Relaxed surfaces of Nb6Fe7 (R-3m)

Miller indices refer to the conventional cell with roughly a = 4.9 Å, c = 26.8 Å. A slab's termination, or an adsorbate's site, needn't be the most stable one. Unless it was free, the lattice is the bulk crystal's, which may come from another functional.

A (0001) slab (14 Fe and 12 Nb atoms, net moment 1.3 μB), relaxed in r2SCAN with the first 12 atoms held:
26
Lattice="4.9242 0 0 -2.4621 4.2645 0 0 0 31.4854" pbc="T T F"
Fe 0 2.843 11.917
Nb 0 0 12.34
Fe 2.462 0.005 13.928
Fe 1.236 2.13 13.928
Fe 3.689 2.13 13.928
Nb 0 0 15.131
Nb 2.462 1.421 16.355
Nb 0 2.843 16.445
Nb 0 0 17.669
Fe -1.226 2.135 18.872
Fe 1.226 2.135 18.872
Fe 0 4.259 18.872
Nb 0 0 7.646
Nb 0 2.843 7.589
Nb 2.462 1.421 8.488
Fe 0 1.419 9.924
Fe -1.233 3.555 9.924
Fe 1.233 3.555 9.924
Nb 2.462 1.421 11.439
Nb 0 0 20.455
Fe 2.462 1.421 20.89
Nb 0 2.843 21.321
Fe 1.221 0.705 22.89
Fe 3.704 0.705 22.89
Fe 2.462 2.855 22.89
Nb 0 2.843 24.035

A (10-11) slab (42 Fe and 36 Nb atoms), relaxed in r2SCAN with the first 26 atoms held:
78
Lattice="4.9242 0 0 0 18.1536 0 0 0 26.6544" pbc="T T F"
Nb 0 5.807 11.602
Nb 2.462 14.884 11.602
Fe 1.226 8.315 11.921
Fe 3.698 8.315 11.921
Fe 1.236 17.392 11.921
Fe 3.689 17.392 11.921
Fe 0 1.336 12.311
Fe 2.462 10.412 12.311
Fe 1.236 3.433 12.701
Fe 3.689 3.433 12.701
Fe 1.226 12.51 12.701
Fe 3.698 12.51 12.701
Nb 2.462 5.941 13.02
Nb 0 15.018 13.02
Nb 2.462 1.14 13.781
Nb 0 10.217 13.781
Fe 2.462 8.65 14.035
Fe 0 17.727 14.035
Nb 0 7.461 14.218
Nb 2.462 16.538 14.218
Nb 0 4.955 14.616
Nb 2.462 14.031 14.616
Fe 2.462 3.766 14.799
Fe 0 12.842 14.799
Nb 0 2.199 15.053
Nb 2.462 11.276 15.053
Nb 2.462 5.081 7.594
Nb 0 14.158 7.594
Fe 1.234 7.539 7.745
Fe 3.69 7.539 7.745
Fe 1.228 16.616 7.745
Fe 3.696 16.616 7.745
Fe 2.462 0.646 8.035
Fe 0 9.722 8.035
Fe 1.265 2.757 8.491
Fe 3.659 2.757 8.491
Fe 1.197 11.833 8.491
Fe 3.727 11.833 8.491
Nb 0 5.24 8.855
Nb 2.462 14.316 8.855
Nb 0 0.506 9.455
Nb 2.462 9.583 9.455
Fe 0 7.989 9.806
Fe 2.462 17.066 9.806
Nb 2.462 6.808 10.012
Nb 0 15.885 10.012
Nb 2.462 4.287 10.416
Nb 0 13.364 10.416
Fe 0 3.085 10.586
Fe 2.462 12.162 10.586
Nb 2.462 1.511 10.836
Nb 0 10.588 10.836
Nb 2.462 6.476 15.845
Nb 0 15.553 15.845
Fe 1.235 8.944 16.15
Fe 3.689 8.944 16.15
Fe 1.227 18.021 16.15
Fe 3.697 18.021 16.15
Fe 2.462 1.969 16.473
Fe 0 11.046 16.473
Fe 1.221 4.105 16.889
Fe 3.703 4.105 16.889
Fe 1.241 13.182 16.889
Fe 3.683 13.182 16.889
Nb 0 6.623 17.392
Nb 2.462 15.699 17.392
Nb 0 1.752 17.86
Nb 2.462 10.828 17.86
Fe 2.462 0.191 18.29
Fe 0 9.268 18.29
Nb 2.462 8.094 18.417
Nb 0 17.171 18.417
Nb 2.462 5.562 18.767
Nb 0 14.639 18.767
Nb 2.462 2.79 18.956
Fe 0 4.279 18.995
Nb 0 11.867 18.956
Fe 2.462 13.356 18.995

A (10-14) slab (42 Fe and 36 Nb atoms), relaxed in r2SCAN:
78
Lattice="4.9242 0 0 0 21.2318 0 0 0 24.8365" pbc="T T F"
Fe 0 3.522 7.509
Fe 0 14.138 7.509
Nb 0 6.447 7.697
Nb 0 17.063 7.697
Nb 0 0.773 7.835
Nb 0 11.389 7.835
Nb 2.462 2.796 8.138
Nb 2.462 13.412 8.138
Fe 1.233 8.904 8.339
Fe 3.691 8.904 8.339
Fe 1.233 19.52 8.339
Fe 3.691 19.52 8.339
Fe 2.462 6.878 8.819
Fe 2.462 17.494 8.819
Fe 1.229 4.789 9.318
Fe 3.695 4.789 9.318
Fe 1.229 15.405 9.318
Fe 3.695 15.405 9.318
Nb 2.462 0.535 9.423
Nb 2.462 11.151 9.423
Nb 0 2.342 9.973
Nb 0 12.958 9.973
Fe 0 10.06 10.11
Fe 0 20.676 10.11
Nb 0 7.257 10.316
Nb 0 17.873 10.316
Nb 2.462 8.749 10.994
Nb 2.462 19.365 10.994
Fe 2.462 5.924 11.124
Fe 2.462 16.54 11.124
Nb 2.462 3.021 11.221
Nb 2.462 13.636 11.221
Nb 0 4.906 11.763
Nb 0 15.522 11.763
Fe 1.241 0.592 11.914
Fe 3.683 0.592 11.914
Fe 1.241 11.207 11.914
Fe 3.683 11.207 11.914
Fe 0 9.136 12.418
Fe 0 19.752 12.418
Fe 1.241 7.065 12.923
Fe 3.683 7.065 12.923
Fe 1.241 17.681 12.923
Fe 3.683 17.681 12.923
Nb 0 2.751 13.074
Nb 0 13.367 13.074
Nb 2.462 4.636 13.616
Nb 2.462 15.252 13.616
Fe 2.462 1.733 13.712
Fe 2.462 12.349 13.712
Nb 2.462 9.524 13.843
Nb 2.462 20.14 13.843
Nb 0 0.399 14.52
Nb 0 11.015 14.52
Fe 0 8.213 14.726
Fe 0 18.829 14.726
Nb 0 5.314 14.863
Nb 0 15.93 14.863
Nb 2.462 7.121 15.413
Nb 2.462 17.737 15.413
Fe 1.229 2.868 15.519
Fe 3.695 2.868 15.519
Fe 1.229 13.484 15.519
Fe 3.695 13.484 15.519
Fe 2.462 0.779 16.018
Fe 2.462 11.395 16.018
Fe 1.233 9.369 16.498
Fe 3.691 9.369 16.498
Fe 1.233 19.985 16.498
Fe 3.691 19.985 16.498
Nb 2.462 4.861 16.698
Nb 2.462 15.477 16.698
Nb 0 6.884 17.001
Nb 0 17.5 17.001
Nb 0 1.21 17.14
Nb 0 11.826 17.14
Fe 0 4.135 17.328
Fe 0 14.751 17.328

A (01-12) slab (42 Fe and 36 Nb atoms), relaxed in r2SCAN:
78
Lattice="4.9242 0 0 0 18.8096 0 0 0 25.6471" pbc="T T F"
Fe 1.252 7.726 7.499
Fe 3.672 7.726 7.499
Fe 1.252 17.131 7.499
Fe 3.672 17.131 7.499
Nb 0 5.178 7.588
Nb 0 14.583 7.588
Nb 2.462 0.808 7.727
Nb 2.462 10.213 7.727
Fe 0 2.373 7.935
Fe 0 11.778 7.935
Nb 2.462 3.447 8.4
Nb 2.462 12.852 8.4
Fe 0 0.029 8.721
Fe 0 9.434 8.721
Nb 2.462 5.846 9.147
Nb 2.462 15.251 9.147
Fe 0 7.087 9.518
Fe 0 16.492 9.518
Nb 2.462 8.563 10.041
Nb 2.462 17.967 10.041
Fe 1.23 1.701 10.057
Fe 3.695 1.701 10.057
Nb 0 4.307 10.099
Fe 1.23 11.106 10.057
Fe 3.695 11.106 10.057
Nb 0 13.712 10.099
Nb 2.462 3.792 11.448
Nb 2.462 13.197 11.448
Fe 1.227 6.407 11.541
Fe 3.697 6.407 11.541
Fe 1.227 15.812 11.541
Fe 3.697 15.812 11.541
Nb 0 8.952 11.593
Nb 0 18.357 11.593
Fe 2.462 1.065 12.083
Fe 2.462 10.469 12.083
Nb 0 2.2 12.431
Nb 0 11.605 12.431
Fe 2.462 8.116 12.824
Fe 2.462 17.52 12.824
Nb 0 4.627 13.216
Nb 0 14.031 13.216
Fe 2.462 5.762 13.564
Fe 2.462 15.167 13.564
Fe 1.227 0.42 14.106
Fe 3.697 0.42 14.106
Nb 0 7.279 14.054
Fe 1.227 9.824 14.106
Fe 3.697 9.824 14.106
Nb 0 16.684 14.054
Nb 2.462 3.034 14.199
Nb 2.462 12.439 14.199
Nb 0 2.52 15.549
Nb 0 11.925 15.549
Fe 1.23 5.125 15.59
Fe 3.695 5.125 15.59
Nb 2.462 7.669 15.606
Fe 1.23 14.53 15.59
Fe 3.695 14.53 15.59
Nb 2.462 17.073 15.606
Fe 0 9.144 16.129
Fe 0 18.549 16.129
Nb 2.462 0.98 16.5
Nb 2.462 10.385 16.5
Fe 0 6.797 16.926
Fe 0 16.202 16.926
Nb 2.462 3.379 17.247
Nb 2.462 12.784 17.247
Fe 0 4.453 17.712
Fe 0 13.858 17.712
Nb 2.462 6.018 17.92
Nb 2.462 15.423 17.92
Nb 0 1.649 18.059
Fe 1.252 8.505 18.148
Fe 3.672 8.505 18.148
Nb 0 11.053 18.059
Fe 1.252 17.91 18.148
Fe 3.672 17.91 18.148
